Relaxed structures: SrAc2S2H4

Films of SrAc2S2H4 with (100) faces were cut to different thicknesses. Each has the bulk's composition, and bare surfaces. Indices refer to the conventional cell of the ordered crystal (I4/mmm). The in-plane lattice was held at the bulk's, and all atoms relaxed.

SrAc2S2H4 (I4/mmm), relaxed in r2SCAN+SOC:
{"group": "I4/mmm", "cell": {"a": 4.199, "c": 19.543}, "sites": [["Ac", "4e", 0, 0, 0.3465], ["H", "8g", 0, 0.5, 0.0715], ["S", "4e", 0, 0, 0.1904], ["Sr", "2a", 0, 0, 0]]}

The (100) surface of SrAc2S2H4 (I4/mmm), 4.2 Å film, relaxed in HSE06:
18
Lattice="19.5004 0 0 0 4.1876 0 0 0 15.0785" pbc="T T F"
H 2.333 0 5.365
H 17.167 0 5.365
Ac 3.449 2.094 6.333
Ac 16.052 2.094 6.333
S 6.363 2.094 6.758
S 13.137 2.094 6.758
H 1.173 2.094 6.905
H 18.328 2.094 6.905
Sr 0 0 7.009
Sr 9.75 2.094 8.07
H 8.577 0 8.174
H 10.923 0 8.174
S 3.387 0 8.321
S 16.114 0 8.321
Ac 6.302 0 8.746
Ac 13.199 0 8.746
H 7.417 2.094 9.714
H 12.083 2.094 9.714

The (100) surface of SrAc2S2H4 (I4/mmm), 4.2 Å film, relaxed in PBEsol:
18
Lattice="19.1318 0 0 0 4.1569 0 0 0 15.0785" pbc="T T F"
H 2.224 0 5.399
H 16.907 0 5.399
Ac 3.388 2.078 6.301
Ac 15.744 2.078 6.301
S 6.275 2.078 6.804
S 12.857 2.078 6.804
H 1.155 2.078 6.939
H 17.976 2.078 6.939
Sr 0 0 7.041
Sr 9.566 2.078 8.037
H 8.411 0 8.139
H 10.721 0 8.139
S 3.291 0 8.274
S 15.84 0 8.274
Ac 6.178 0 8.778
Ac 12.954 0 8.778
H 7.341 2.078 9.68
H 11.79 2.078 9.68

The (100) surface of SrAc2S2H4 (I4/mmm), 4.2 Å film, relaxed in r2SCAN:
18
Lattice="19.5536 0 0 0 4.2023 0 0 0 15.0785" pbc="T T F"
H 2.318 0 5.364
H 17.235 0 5.364
Ac 3.449 2.101 6.328
Ac 16.105 2.101 6.328
S 6.381 2.101 6.755
S 13.173 2.101 6.755
H 1.179 2.101 6.926
H 18.374 2.101 6.926
Sr 0 0 7.033
Sr 9.777 2.101 8.045
H 8.598 0 8.152
H 10.956 0 8.152
S 3.396 0 8.324
S 16.158 0 8.324
Ac 6.328 0 8.75
Ac 13.225 0 8.75
H 7.458 2.101 9.715
H 12.095 2.101 9.715

The (100) surface of SrAc2S2H4 (I4/mmm), 4.2 Å film, relaxed in r2SCAN+SOC:
18
Lattice="19.5444 0 0 0 4.1975 0 0 0 15.0785" pbc="T T F"
H 2.332 0 5.361
H 17.212 0 5.361
Ac 3.451 2.099 6.328
Ac 16.093 2.099 6.328
S 6.379 2.099 6.753
S 13.165 2.099 6.753
H 1.18 2.099 6.913
H 18.364 2.099 6.913
Sr 0 0 7.028
Sr 9.772 2.099 8.05
H 8.592 0 8.166
H 10.952 0 8.166
S 3.393 0 8.325
S 16.151 0 8.325
Ac 6.321 0 8.751
Ac 13.224 0 8.751
H 7.44 2.099 9.717
H 12.104 2.099 9.717

The (100) surface of SrAc2S2H4 (I4/mmm), 6.2 Å film, relaxed in HSE06:
27
Lattice="19.5004 0 0 0 4.1876 0 0 0 17.1569" pbc="T T F"
H 1.851 0 5.934
H 17.649 0 5.934
Ac 3.113 2.094 6.541
S 5.803 2.094 6.477
S 13.697 2.094 6.477
Ac 16.388 2.094 6.541
Sr 9.75 2.094 6.696
H 8.466 0 6.871
H 11.034 0 6.871
Sr 0 0 8.578
S 3.377 0 8.578
Ac 6.688 0 8.578
Ac 12.812 0 8.578
S 16.124 0 8.578
H 1.289 2.094 8.578
H 8.223 2.094 8.578
H 11.278 2.094 8.578
H 18.211 2.094 8.578
H 8.466 0 10.286
H 11.034 0 10.286
Sr 9.75 2.094 10.461
Ac 3.113 2.094 10.616
Ac 16.388 2.094 10.616
S 5.803 2.094 10.679
S 13.697 2.094 10.679
H 1.851 0 11.223
H 17.649 0 11.223

The (100) surface of SrAc2S2H4 (I4/mmm), 6.2 Å film, relaxed in PBEsol:
27
Lattice="19.1318 0 0 0 4.1569 0 0 0 17.1569" pbc="T T F"
H 1.669 0 6.12
H 17.463 0 6.12
S 5.691 2.078 6.49
S 13.441 2.078 6.49
Ac 3 2.078 6.575
Ac 16.132 2.078 6.575
Sr 9.566 2.078 6.708
H 8.301 0 6.894
H 10.831 0 6.894
Sr 0 0 8.578
S 3.34 0 8.578
Ac 6.534 0 8.578
Ac 12.598 0 8.578
S 15.791 0 8.578
H 1.301 2.078 8.578
H 8.055 2.078 8.578
H 11.077 2.078 8.578
H 17.831 2.078 8.578
H 8.301 0 10.263
H 10.831 0 10.263
Sr 9.566 2.078 10.449
Ac 3 2.078 10.582
Ac 16.132 2.078 10.582
S 5.691 2.078 10.667
S 13.441 2.078 10.667
H 1.669 0 11.037
H 17.463 0 11.037

The (100) surface of SrAc2S2H4 (I4/mmm), 6.2 Å film, relaxed in r2SCAN:
27
Lattice="19.5536 0 0 0 4.2023 0 0 0 17.1569" pbc="T T F"
H 1.826 0 5.953
H 17.727 0 5.953
Ac 3.109 2.101 6.536
S 5.814 2.101 6.468
S 13.74 2.101 6.468
Ac 16.444 2.101 6.536
Sr 9.777 2.101 6.69
H 8.491 0 6.871
H 11.063 0 6.871
Sr 0 0 8.578
S 3.399 0 8.578
Ac 6.709 0 8.578
Ac 12.844 0 8.578
S 16.155 0 8.578
H 1.295 2.101 8.578
H 8.253 2.101 8.578
H 11.3 2.101 8.578
H 18.259 2.101 8.578
H 8.491 0 10.286
H 11.063 0 10.286
Sr 9.777 2.101 10.467
Ac 3.109 2.101 10.62
Ac 16.444 2.101 10.62
S 5.814 2.101 10.689
S 13.74 2.101 10.689
H 1.826 0 11.204
H 17.727 0 11.204

The (100) surface of SrAc2S2H4 (I4/mmm), 6.2 Å film, relaxed in r2SCAN+SOC:
27
Lattice="19.5444 0 0 0 4.1975 0 0 0 17.1569" pbc="T T F"
H 1.831 0 5.952
H 17.713 0 5.952
Ac 3.109 2.099 6.538
S 5.812 2.099 6.469
S 13.732 2.099 6.469
Ac 16.435 2.099 6.538
Sr 9.772 2.099 6.69
H 8.486 0 6.871
H 11.059 0 6.871
Sr 0 0 8.578
S 3.396 0 8.578
Ac 6.708 0 8.578
Ac 12.836 0 8.578
S 16.148 0 8.578
H 1.295 2.099 8.578
H 8.249 2.099 8.578
H 11.295 2.099 8.578
H 18.249 2.099 8.578
H 8.486 0 10.285
H 11.059 0 10.285
Sr 9.772 2.099 10.467
Ac 3.109 2.099 10.619
Ac 16.435 2.099 10.619
S 5.812 2.099 10.688
S 13.732 2.099 10.688
H 1.831 0 11.205
H 17.713 0 11.205

The (100) surface of SrAc2S2H4 (I4/mmm), 8.3 Å film, relaxed in HSE06:
36
Lattice="19.5004 0 0 0 4.1876 0 0 0 19.2354" pbc="T T F"
S 5.803 2.094 6.335
S 13.697 2.094 6.335
H 1.705 0 6.361
H 17.796 0 6.361
Sr 9.75 2.094 6.409
H 8.494 0 6.551
H 11.006 0 6.551
Ac 3.054 2.094 6.853
Ac 16.446 2.094 6.853
Ac 6.728 0 8.212
Ac 12.772 0 8.212
H 8.349 2.094 8.395
H 11.151 2.094 8.395
H 1.362 2.094 8.738
H 18.138 2.094 8.738
Sr 0 0 8.776
S 3.639 0 8.774
S 15.861 0 8.774
H 8.388 0 10.498
H 11.112 0 10.498
S 6.111 2.094 10.461
Sr 9.75 2.094 10.46
S 13.389 2.094 10.461
H 1.401 0 10.84
H 18.099 0 10.84
Ac 3.022 2.094 11.023
Ac 16.478 2.094 11.023
Ac 6.696 0 12.383
Ac 12.805 0 12.383
H 1.256 2.094 12.684
H 18.245 2.094 12.684
Sr 0 0 12.827
S 3.947 0 12.9
S 15.554 0 12.9
H 8.046 2.094 12.874
H 11.455 2.094 12.874

The (100) surface of SrAc2S2H4 (I4/mmm), 8.3 Å film, relaxed in PBEsol:
36
Lattice="19.1318 0 0 0 4.1569 0 0 0 19.2354" pbc="T T F"
H 1.618 0 6.446
H 17.514 0 6.446
S 5.728 2.078 6.366
Sr 9.566 2.078 6.432
S 13.403 2.078 6.366
H 8.339 0 6.591
H 10.793 0 6.591
Ac 2.992 2.078 6.86
Ac 16.139 2.078 6.86
Ac 6.614 0 8.256
Ac 12.517 0 8.256
H 8.19 2.078 8.419
H 10.941 2.078 8.419
Sr 0 0 8.753
S 3.559 0 8.77
S 15.572 0 8.77
H 1.359 2.078 8.775
H 17.773 2.078 8.775
H 8.207 0 10.46
H 10.925 0 10.46
S 6.006 2.078 10.466
Sr 9.566 2.078 10.482
S 13.125 2.078 10.466
H 1.375 0 10.816
H 17.756 0 10.816
Ac 2.952 2.078 10.979
Ac 16.18 2.078 10.979
Ac 6.574 0 12.375
Ac 12.558 0 12.375
H 1.227 2.078 12.644
H 17.905 2.078 12.644
Sr 0 0 12.803
H 7.948 2.078 12.789
H 11.184 2.078 12.789
S 3.838 0 12.869
S 15.294 0 12.869

The (100) surface of SrAc2S2H4 (I4/mmm), 8.3 Å film, relaxed in r2SCAN:
36
Lattice="19.5536 0 0 0 4.2023 0 0 0 19.2354" pbc="T T F"
S 5.82 2.101 6.327
S 13.734 2.101 6.327
H 1.695 0 6.359
H 17.859 0 6.359
Sr 9.777 2.101 6.403
H 8.519 0 6.548
H 11.035 0 6.548
Ac 3.056 2.101 6.84
Ac 16.497 2.101 6.84
Ac 6.753 0 8.211
Ac 12.801 0 8.211
H 8.38 2.101 8.394
H 11.174 2.101 8.394
H 1.363 2.101 8.73
H 18.191 2.101 8.73
Sr 0 0 8.764
S 3.65 0 8.767
S 15.904 0 8.767
H 8.414 0 10.506
H 11.139 0 10.506
S 6.127 2.101 10.469
Sr 9.777 2.101 10.472
S 13.427 2.101 10.469
H 1.397 0 10.841
H 18.157 0 10.841
Ac 3.024 2.101 11.025
Ac 16.53 2.101 11.025
Ac 6.72 0 12.396
Ac 12.833 0 12.396
H 1.258 2.101 12.687
H 18.296 2.101 12.687
Sr 0 0 12.832
S 3.957 0 12.909
S 15.597 0 12.909
H 8.082 2.101 12.876
H 11.471 2.101 12.876

The (100) surface of SrAc2S2H4 (I4/mmm), 8.3 Å film, relaxed in r2SCAN+SOC:
36
Lattice="19.5444 0 0 0 4.1975 0 0 0 19.2354" pbc="T T F"
S 5.818 2.099 6.327
S 13.727 2.099 6.327
H 1.7 0 6.358
H 17.844 0 6.358
Sr 9.772 2.099 6.403
H 8.514 0 6.55
H 11.031 0 6.55
Ac 3.056 2.099 6.842
Ac 16.488 2.099 6.842
Ac 6.75 0 8.21
Ac 12.794 0 8.21
H 8.376 2.099 8.394
H 11.169 2.099 8.394
H 1.362 2.099 8.726
H 18.182 2.099 8.726
Sr 0 0 8.765
S 3.649 0 8.77
S 15.896 0 8.77
H 8.41 0 10.509
H 11.134 0 10.509
S 6.123 2.099 10.466
Sr 9.772 2.099 10.47
S 13.421 2.099 10.466
H 1.397 0 10.841
H 18.148 0 10.841
Ac 3.022 2.099 11.025
Ac 16.522 2.099 11.025
Ac 6.716 0 12.393
Ac 12.828 0 12.393
H 1.258 2.099 12.686
H 18.286 2.099 12.686
Sr 0 0 12.833
S 3.955 0 12.908
S 15.59 0 12.908
H 8.072 2.099 12.878
H 11.472 2.099 12.878
